Relaxed surfaces of GeAgCuZnTe4 (I-4)

Miller indices refer to the conventional cell with roughly a = 6.2 Å, c = 12.1 Å. A slab's termination, or an adsorbate's site, needn't be the most stable one. Unless it was free, the lattice is the bulk crystal's, which may come from another functional.

A (101) slab (3 Ag, 3 Cu, 3 Ge, 12 Te and 3 Zn atoms), relaxed in r2SCAN with the first 10 atoms held:
24
Lattice="6.2048 0 0 -3.1024 6.7409 0 0 0 30.25" pbc="T T F"
Ag 0 2.457 12.033
Te 4.556 0.332 12.709
Zn 3.102 5.114 13.41
Te 1.578 3.098 14.222
Ge 3.102 1.03 14.787
Te -1.453 5.67 15.415
Cu 0 3.686 16.164
Te 4.626 1.76 16.803
Ag 3.102 6.343 17.541
Te 1.453 4.217 18.217
Te 4.596 3.28 7.312
Zn -0.406 1.421 8.598
Te 1.489 5.862 8.565
Ge 3.103 3.932 9.268
Te 1.736 1.772 10.005
Cu 0.076 6.454 10.601
Te -1.596 4.626 11.329
Zn 3.132 2.297 18.914
Te 1.593 0.232 19.703
Ge 0.029 4.918 20.31
Te 4.851 2.746 20.943
Cu 5.869 0.358 21.276
Ag 3.091 4.279 22.126
Te 1.044 5.822 22.573

A (100) slab (4 Ag, 4 Cu, 4 Ge, 16 Te and 4 Zn atoms), relaxed in r2SCAN:
32
Lattice="6.2048 0 0 0 11.9692 0 0 0 27.0049" pbc="T T F"
Te 2.084 2.261 7.004
Te 4.23 4.052 7.386
Ge 2.6 6.012 8.523
Zn 0.173 3.005 8.834
Ag 2.589 0.596 9.027
Cu 6.055 8.877 9.822
Te 4.363 7.219 10.266
Te 4.815 1.469 10.42
Te 1.59 10.452 10.434
Te 1.607 4.447 10.453
Cu 3.157 2.894 11.8
Zn 3.15 8.834 11.943
Ag 6.135 5.96 12.027
Ge 0.015 11.895 12.016
Te 1.575 1.553 13.373
Te 4.523 4.264 13.524
Te 4.784 10.248 13.481
Te 1.527 7.537 13.632
Ge 3.087 5.91 14.989
Ag 3.172 11.945 14.978
Zn 6.157 2.849 15.062
Cu 6.151 8.878 15.205
Te 1.512 4.467 16.571
Te 4.492 7.454 16.585
Te 1.496 10.431 16.552
Te 4.945 1.234 16.739
Cu 3.252 2.892 17.183
Ag 0.513 6.58 17.977
Zn 2.93 8.989 18.171
Ge 0.503 0.027 18.482
Te 5.077 10.036 19.619
Te 1.018 8.246 20.001

A (101) slab (6 Ag, 6 Cu, 6 Ge, 24 Te and 6 Zn atoms), relaxed in r2SCAN with the first 22 atoms held:
48
Lattice="7.4206 0 0 -2.2324 11.273 0 0 0 30.9258" pbc="T T F"
Te 0.027 5.14 11.97
Te 2.621 10.777 11.97
Ag 4.826 4.609 12.709
Ag 0 10.246 12.709
Te 0.991 1.359 13.384
Te 3.585 6.996 13.384
Zn 5.943 0.68 14.086
Zn 1.116 6.317 14.086
Te 4.749 2.907 14.898
Te -0.078 8.544 14.898
Ge 2.232 2.388 15.463
Ge 4.826 8.024 15.463
Te 0.932 4.587 16.09
Te 3.526 10.223 16.09
Cu 5.943 4.095 16.84
Cu 1.116 9.732 16.84
Te 2.259 0.698 17.479
Te 4.853 6.334 17.479
Ag 7.059 0.166 18.217
Ag 2.232 5.803 18.217
Te 5.817 2.553 18.893
Te 0.991 8.19 18.893
Te 3.496 0.51 7.82
Te -1.07 5.746 7.815
Ag 2.218 9.377 8.054
Zn 4.273 5.143 9.111
Te -0.153 1.891 9.171
Zn -0.858 11.084 9.202
Te 2.583 7.178 9.389
Ge 0.015 6.765 9.918
Ge 4.878 1.218 9.98
Te -1.315 8.989 10.601
Te 3.457 3.319 10.684
Cu 0.957 2.855 11.276
Cu 3.649 8.535 11.316
Zn -1.447 7.453 19.645
Zn 3.394 1.831 19.671
Te 4.803 9.707 20.34
Te 2.08 4.062 20.363
Ge -0.415 3.455 21.044
Ge 2.259 9.312 20.967
Te 5.628 5.66 21.598
Cu 0.808 0.141 21.744
Te 3.306 0.243 21.748
Cu 3.017 5.801 21.883
Ag 0.345 6.693 22.709
Te 7.006 1.907 23.022
Te 2.603 7.911 23.162

A (110) slab (3 Ag, 3 Cu, 3 Ge, 12 Te and 3 Zn atoms), relaxed in r2SCAN with the first 8 atoms held:
24
Lattice="7.4206 0 0 -2.2324 7.0768 0 0 0 25.5068" pbc="T T F"
Ge 0 0 11.637
Ag 2.594 3.538 11.637
Te 2.672 6.311 11.587
Te -0.027 2.63 11.687
Te -0.991 6.105 13.743
Zn 3.71 0 13.831
Cu -1.116 3.538 13.831
Te 3.895 2.647 13.919
Te 0 2.888 7.116
Te 2.36 6.28 7.148
Ge 2.415 3.749 7.434
Ag 6.988 0.276 7.813
Te 3.813 2.608 9.319
Cu 3.752 0.049 9.438
Zn -1.097 3.538 9.436
Te -0.906 6.195 9.544
Te 0.087 2.643 15.905
Ge 2.546 3.566 16.015
Te 2.674 6.2 16.022
Ag -1.952 6.892 16.33
Cu 3.195 0.149 17.562
Zn 6.018 3.948 17.628
Te 3.738 2.616 18.102
Te -0.941 6.145 18.755

A (112) slab (3 Ag, 3 Cu, 3 Ge, 12 Te and 3 Zn atoms), relaxed in r2SCAN with the first 8 atoms held:
24
Lattice="7.4206 0 0 0 8.7749 0 0 0 22.4491" pbc="T T F"
Te 0.991 6.669 10.738
Te 0.932 2.105 10.819
Te 4.853 4.338 10.802
Te 4.749 0.05 10.945
Ge 2.232 0 11.711
Cu 5.943 2.194 11.711
Ag 2.232 4.387 11.711
Zn 5.943 6.581 11.711
Te 3.626 2.297 7.184
Te 3.543 6.48 7.207
Te 0.084 8.69 7.204
Te 7.34 4.424 7.335
Zn 1.128 2.131 8.12
Cu 1.142 6.569 8.143
Ag 4.923 8.748 8.11
Ge 4.824 4.411 8.167
Te 5.819 2.439 14.285
Te 5.791 6.458 14.358
Te 2.234 8.768 14.386
Te 1.907 4.49 14.544
Zn 3.294 2.36 14.594
Cu 3.331 6.517 14.628
Ag 6.962 0.064 14.701
Ge 6.884 4.435 15.765

A (110) slab (6 Ag, 6 Cu, 6 Ge, 24 Te and 6 Zn atoms), relaxed in r2SCAN with the first 24 atoms held:
48
Lattice="8.7749 0 0 0 11.9692 0 0 0 27.6621" pbc="T T F"
Ge 0 0 11.637
Ag 4.387 0 11.637
Te 6.669 1.576 11.587
Ag 0 5.985 11.637
Ge 4.387 5.985 11.637
Te 2.282 7.561 11.587
Te 2.105 1.576 11.687
Te 6.493 7.561 11.687
Te 4.338 4.408 13.743
Te 8.725 10.393 13.743
Cu 2.194 2.992 13.831
Zn 6.581 2.992 13.831
Zn 2.194 8.977 13.831
Cu 6.581 8.977 13.831
Te 0.05 4.408 13.919
Te 4.437 10.393 13.919
Ag 0 0 16.025
Ge 4.387 0 16.025
Te 2.282 1.576 15.975
Ge 0 5.985 16.025
Ag 4.387 5.985 16.025
Te 6.669 7.561 15.975
Te 6.493 1.576 16.075
Te 2.105 7.561 16.075
Te 2.555 1.974 7.161
Ge 4.734 0.62 7.312
Te 6.784 2.163 7.385
Ag 0.258 0.722 7.877
Te 8.733 4.664 9.117
Te 4.405 10.602 9.11
Zn 2.068 3.212 9.537
Te 4.403 4.585 9.495
Te 0.093 10.459 9.458
Cu 6.665 3.317 9.682
Zn 6.505 9.446 9.938
Cu 2.357 9.458 9.98
Zn 2.269 3.461 17.724
Cu 6.418 3.474 17.682
Cu 2.11 9.302 17.98
Zn 6.707 9.197 18.125
Te 8.682 4.474 18.204
Te 4.372 10.57 18.167
Te 0.042 10.649 18.546
Te 4.37 4.617 18.552
Ag 8.516 6.707 19.785
Te 1.991 8.148 20.277
Ge 4.041 6.605 20.351
Te 6.22 7.958 20.501
